Relaxed structures: I4/m Ti4O5(001) on Pm-3m CsPbF3(100)

1 cell of Ti4O5(001) on 2 of CsPbF3(100), with [010] along [011]; the film is strained by +3.0% and +3.0% in the plane and −1.2% along its normal. The learned potential PET-MAD placed the film on the substrate, for up to three pairs of terminations. DFT then relaxed up to 6 Å on each side of the interface, with the rest of the substrate held and the rest of the film rigid, and the same atoms of each slab alone.

The interface (8 Cs, 24 F, 30 O, 8 Pb and 24 Ti atoms), relaxed in r2SCAN+rVV10:
94
Lattice="4.8015 4.8015 0 -4.8015 4.8015 0 0 0 43.2" pbc="T T F"
F 2.376 2.401 6.979
F 2.376 7.202 6.979
Cs -4.78 4.804 7.143
Cs 0.022 4.804 7.143
F 0.057 2.371 9.165
F -2.455 4.824 9.17
F 2.346 4.824 9.17
F 0.057 7.172 9.165
Pb -2.368 2.416 9.278
Pb -2.368 7.218 9.278
Cs 0 0 11.819
F -2.401 2.401 11.819
F 2.401 2.401 11.819
Cs 0 4.801 11.819
Pb -2.401 2.401 14.22
F 0 2.401 14.22
Pb 2.401 2.401 14.22
F -2.401 4.801 14.22
F 2.401 4.801 14.22
F 0 7.202 14.22
Cs 0 0 16.621
F -2.401 2.401 16.621
F 2.401 2.401 16.621
Cs 0 4.801 16.621
Pb -2.401 2.401 19.021
F 0 2.401 19.021
Pb 2.401 2.401 19.021
F -2.401 4.801 19.021
F 2.401 4.801 19.021
F 0 7.202 19.021
Cs -0.095 0.153 21.236
F 2.4 6.524 21.298
Cs 0.158 4.747 21.371
F 2.266 2.495 21.565
Pb -2.554 3.036 23.307
F -0.393 2.187 23.852
F -1.431 5.2 23.938
F 1.448 5.792 23.9
F 0.035 8.633 23.934
Pb 2.364 2.647 24.293
O -2.478 3.038 25.693
O 0.596 3.933 25.715
Ti -0.532 2.319 25.944
O 3.352 5.113 25.92
Ti 1.341 5.743 25.947
O -3.445 5.823 25.922
O -0.465 6.833 25.919
Ti -1.329 4.84 25.963
Ti 0.241 8.809 25.985
Ti 0.395 3.982 27.81
O -0.439 1.992 27.942
Ti 3.336 4.778 27.921
O 1.363 5.857 27.943
O 2.297 3.033 27.952
O -1.398 5.131 27.966
Ti -3.281 6.011 27.962
Ti -0.552 7.133 27.956
O 0.573 8.912 27.957
O 0.431 4.17 29.939
Ti -0.57 2.316 30.027
O -2.491 3.045 29.969
Ti -1.567 4.805 29.993
O 3.394 5.131 29.967
O -3.5 5.848 29.985
Ti 1.458 6.057 29.965
O -0.535 6.788 29.982
Ti 0.404 8.697 29.971
O -0.575 1.984 32.022
O 2.3 3.062 31.97
Ti 0.392 3.869 31.977
Ti 3.235 4.83 31.99
O -1.461 5.095 31.999
O 1.285 5.844 31.997
Ti -3.392 6.072 31.988
Ti -0.594 7.091 31.978
O 0.426 8.939 32.023
O -2.495 3.062 34.037
O 0.501 4.123 33.974
O 3.315 5.098 34.035
O -3.489 5.842 34.035
O -0.661 6.799 33.966
Ti -0.583 2.312 34.087
Ti -1.511 4.808 34.096
Ti 1.345 6.113 34.096
Ti 0.387 8.634 34.104
Ti 0.225 3.959 35.921
Ti 3.173 4.906 35.936
Ti -3.318 5.985 35.935
Ti -0.426 7.016 35.92
O -0.429 1.976 36.139
O 2.324 3.058 36.144
O 1.316 5.785 36.148
O -1.481 5.131 36.167
O 0.298 8.987 36.173

The strained slab of I4/m Ti4O5(001) alone (30 O and 24 Ti atoms), relaxed in r2SCAN+rVV10:
54
Lattice="4.8015 4.8015 0 -4.8015 4.8015 0 0 0 24" pbc="T T F"
O -2.541 3.077 6.768
O 0.231 4.176 6.807
O -0.635 6.742 6.759
O 3.297 5.17 6.932
O -3.644 5.778 6.867
Ti 0.279 8.596 7.043
Ti -0.54 2.256 7.06
Ti -1.715 4.994 7.053
Ti 1.298 6.006 7.059
Ti -0.634 7.041 8.845
Ti 0.354 3.848 8.857
Ti 3.135 4.818 8.894
Ti -3.455 6.086 8.874
O -0.647 1.976 9.014
O 2.257 3.046 8.966
O -1.51 5.083 8.991
O 1.224 5.825 8.981
O 0.329 8.938 8.991
Ti -0.669 2.298 11.038
O -2.591 3.04 10.978
O 0.374 4.129 10.953
Ti -1.628 4.789 11.015
O 3.309 5.101 10.981
O -3.581 5.8 10.981
Ti 1.38 6.037 10.998
O -0.586 6.765 10.961
Ti 0.31 8.676 11.047
O -0.631 1.978 13.037
O 2.244 3.056 12.985
Ti 0.336 3.864 12.992
Ti 3.179 4.825 13.005
O -1.517 5.089 13.014
O 1.229 5.839 13.012
Ti -3.448 6.067 13.003
Ti -0.65 7.085 12.993
O 0.37 8.934 13.038
O 0.445 4.118 14.989
O 3.259 5.093 15.05
O -0.717 6.794 14.981
Ti -0.639 2.307 15.102
O -2.551 3.057 15.052
Ti -1.567 4.803 15.111
O -3.545 5.837 15.05
Ti 1.289 6.108 15.111
Ti 0.331 8.629 15.119
Ti 0.169 3.954 16.936
Ti -0.482 7.011 16.935
Ti 3.117 4.901 16.951
Ti -3.374 5.98 16.95
O -0.485 1.971 17.154
O 2.268 3.053 17.159
O -1.537 5.126 17.182
O 1.26 5.78 17.163
O 0.242 8.982 17.188

The interface (8 Cs, 24 F, 30 O, 8 Pb and 24 Ti atoms), relaxed in r2SCAN+rVV10:
94
Lattice="4.8015 4.8015 0 -4.8015 4.8015 0 0 0 43.2" pbc="T T F"
Pb 2.391 2.399 7.009
Pb 2.391 7.2 7.009
F -0.001 2.4 7.418
F -2.412 4.804 7.418
F 2.389 4.804 7.418
F -0.001 7.201 7.418
F 2.397 2.399 9.216
F 2.397 7.201 9.216
Cs -0.006 4.801 9.357
Cs 4.796 4.801 9.357
Pb -2.401 2.401 11.707
F 0 2.401 11.707
Pb 2.401 2.401 11.707
F -2.401 4.801 11.707
F 2.401 4.801 11.707
F 0 7.202 11.707
Cs 0 0 14.108
F -2.401 2.401 14.108
F 2.401 2.401 14.108
Cs 0 4.801 14.108
Pb -2.401 2.401 16.508
F 0 2.401 16.508
Pb 2.401 2.401 16.508
F -2.401 4.801 16.508
F 2.401 4.801 16.508
F 0 7.202 16.508
Cs 0 0 18.909
F -2.401 2.401 18.909
F 2.401 2.401 18.909
Cs 0 4.801 18.909
F -2.392 4.734 20.844
F 2.442 4.724 20.836
F -0.038 7.266 20.791
F -0.048 2.451 20.904
Pb -2.365 7.189 21.199
Pb 2.369 7.197 21.209
Cs 0.021 0.028 22.825
Cs -0.085 4.616 23.58
F -2.679 3.263 23.749
F -1.195 7.237 23.754
O 1.76 3.343 25.583
O -1.035 2.159 25.716
O -0.026 9.124 25.698
Ti -2.759 3.287 25.809
O -2.157 5.309 25.764
O 0.978 6.364 25.824
Ti -1.099 7.316 25.786
Ti 0.93 1.571 25.939
Ti 2.884 4.956 25.926
Ti 1.874 3.334 27.693
Ti -1.019 2.547 27.761
O -3.036 3.212 27.815
O 0 4.297 27.83
Ti -1.936 5.004 27.811
O 2.715 5.326 27.836
Ti 0.748 6.121 27.791
O -1.118 7.015 27.813
O 0.933 1.462 27.874
O -1.09 2.216 29.828
O 1.918 3.157 29.819
Ti -2.939 3.473 29.837
O -1.925 5.343 29.843
O 1.007 6.292 29.847
O -0.068 9.061 29.837
Ti 0.849 1.22 29.872
Ti 2.823 5.058 29.92
Ti -0.905 7.271 29.855
O -0.025 4.274 31.845
O 1.015 1.505 31.874
Ti -0.915 2.483 31.863
O -2.9 3.196 31.897
Ti 1.882 3.501 31.853
Ti -1.933 5.082 31.852
O 2.903 5.35 31.898
Ti 0.91 6.042 31.864
O -1.04 7.056 31.872
O 1.816 3.21 33.841
O -1.824 5.335 33.849
O -1.013 2.252 33.91
O 0.99 6.311 33.91
O -0.019 9.076 33.912
Ti 0.966 1.219 33.971
Ti -2.908 3.524 33.961
Ti 2.864 5.045 33.978
Ti -0.98 7.325 33.971
Ti -0.841 2.396 35.81
Ti 2.051 3.426 35.794
Ti -2.099 5.171 35.796
Ti 0.848 6.118 35.811
O 0.995 1.542 36.041
O -2.754 3.188 36.014
O -0.001 4.271 36.018
O 2.774 5.398 36.047
O -1.009 6.997 36.022
